Relaxed structures from a DFT study of Al on N's site in AlN (P63mc)

They can include metastable forms, forms that only their symmetry keeps from distorting, and reference structures, such as a clean host or a free molecule. Many lattices were held, and may come from another functional. Learned potentials proposed many of the starting structures, and made any amorphous part.

A supercell with the defect (81 Al and 79 N atoms, charge +2), relaxed in r2SCAN:
160
Lattice="-12.4285 0 0 6.2142 -5.3817 9.9579 -1.5536 13.4542 0" pbc="T T T"
Al -6.227 1.804 0.045
Al -3.097 1.806 0.045
Al -4.655 4.48 0.014
Al -6.188 7.17 0.001
Al -7.75 9.881 0.018
Al -4.664 9.867 0.011
Al -3.123 12.547 0.005
Al -9.325 12.554 0.027
Al -6.215 12.565 0.02
Al -10.732 6.131 1.555
N -10.846 4.307 1.691
N -9.265 7.192 1.801
N -10.876 -0.914 1.891
N -7.763 -0.906 1.917
N -4.661 -0.895 1.92
N -1.567 -0.908 1.9
N -9.306 1.751 1.887
N -6.218 1.799 1.933
N -3.1 1.801 1.934
N -0.005 1.758 1.888
N -7.77 4.482 1.888
N -4.65 4.484 1.915
N -1.534 4.478 1.9
N -6.21 7.163 1.903
N -3.09 7.178 1.908
N -10.873 9.863 1.893
N -7.766 9.859 1.907
N -4.662 9.858 1.908
N -1.55 9.855 1.891
N 0.101 7.115 1.988
Al -1.578 6.257 2.446
Al -10.87 0.877 2.48
Al -7.758 0.883 2.507
Al -4.66 0.9 2.507
Al -1.559 0.883 2.499
Al -9.3 3.538 2.452
Al 0.018 3.543 2.458
Al -6.212 3.591 2.503
Al -3.1 3.587 2.509
Al -7.77 6.269 2.487
Al -4.66 6.275 2.489
Al -9.325 8.971 2.477
Al -6.216 8.96 2.489
Al -3.105 8.982 2.491
Al 0.01 9.02 2.521
Al -10.873 11.666 2.494
Al -7.763 11.657 2.502
Al -4.67 11.656 2.5
Al -1.561 11.668 2.481
Al 0.757 6.285 3.776
N -9.316 -1.759 4.39
N -6.207 -1.79 4.407
N -3.124 -1.803 4.405
N -0.035 -1.717 4.375
N -7.742 0.892 4.407
N -4.657 0.912 4.419
N -1.585 0.896 4.399
N 1.561 0.888 4.383
N -9.284 3.516 4.354
N -0.032 3.486 4.369
N -6.215 3.608 4.406
N -3.088 3.624 4.413
N -7.853 6.296 4.386
N -4.643 6.292 4.387
N -1.339 6.326 4.382
N -9.34 9.011 4.369
N -6.228 8.956 4.382
N -3.104 8.979 4.39
N -0.084 9.211 4.398
Al 1.571 4.271 4.946
Al -7.761 -0.892 4.979
Al -4.664 -0.888 4.992
Al -1.586 -0.877 4.973
Al 1.549 -0.891 4.98
Al -9.303 1.746 4.98
Al -0.012 1.725 4.98
Al -6.209 1.807 4.996
Al -3.109 1.813 4.992
Al -7.789 4.488 4.974
Al -4.659 4.499 4.983
Al -1.506 4.471 4.996
Al -6.243 7.173 4.973
Al -3.101 7.196 4.976
Al -9.401 7.256 5.005
Al -7.768 9.867 4.967
Al -4.683 9.851 4.972
Al 1.552 9.929 4.993
Al -1.637 10 4.997
Al -0.169 7.64 5.322
N 1.546 4.495 6.834
N -6.229 -3.61 6.86
N -3.11 -3.616 6.861
N -0.011 -3.57 6.895
N 3.092 -3.577 6.896
N -7.777 -0.89 6.878
N -4.66 -0.899 6.923
N -1.55 -0.896 6.864
N 1.55 -0.894 6.882
N -6.201 1.794 6.926
N -3.106 1.802 6.919
N 0.011 1.793 6.874
N 3.109 1.796 6.883
N -7.779 4.486 6.873
N -4.664 4.496 6.878
N -1.535 4.509 6.879
N -9.353 7.177 6.88
N -6.229 7.165 6.866
N -3.094 7.168 6.862
N -0.053 7.26 7.081
Al -6.244 -1.821 7.425
Al -3.078 -1.826 7.422
Al -1.531 0.888 7.445
Al -3.102 3.621 7.445
Al -0.002 -1.774 7.484
Al 3.103 -1.78 7.479
Al -7.773 0.894 7.466
Al -4.65 0.894 7.478
Al 1.558 0.895 7.473
Al -6.218 3.608 7.459
Al 0.002 3.584 7.47
Al 3.105 3.592 7.467
Al -7.785 6.28 7.461
Al -4.669 6.288 7.462
Al -1.582 6.278 7.541
Al 1.53 6.287 7.478
Al -6.225 8.959 7.457
Al -3.108 8.965 7.477
Al 3.089 8.973 7.482
Al -0.011 9.068 7.61
N -3.047 -1.85 9.302
N -6.262 -1.848 9.31
N -1.509 0.881 9.334
N -3.094 3.635 9.337
N -4.663 -4.492 9.355
N -1.536 -4.504 9.37
N 4.639 -4.499 9.374
N 0.012 -1.795 9.379
N 3.108 -1.792 9.379
N 1.568 0.891 9.375
N 4.663 0.893 9.387
N -6.213 3.599 9.374
N 0.003 3.583 9.368
N 3.103 3.588 9.366
N -7.778 6.281 9.36
N -4.66 6.287 9.361
N -1.561 6.279 9.414
N 1.542 6.268 9.373
N 1.553 -4.452 9.46
N -4.633 0.871 9.517
Al -4.653 -1.098 9.776
Al -2.972 1.872 9.843
Al -3.092 -3.629 9.949
Al -1.54 -0.91 9.945
Al 4.661 -0.918 9.95
Al -6.262 1.833 9.895
Al -6.229 -3.631 9.951
Al 3.099 1.8 9.954
Al -4.655 4.506 9.955
Al 4.648 4.499 9.955
Al -6.22 7.171 9.952
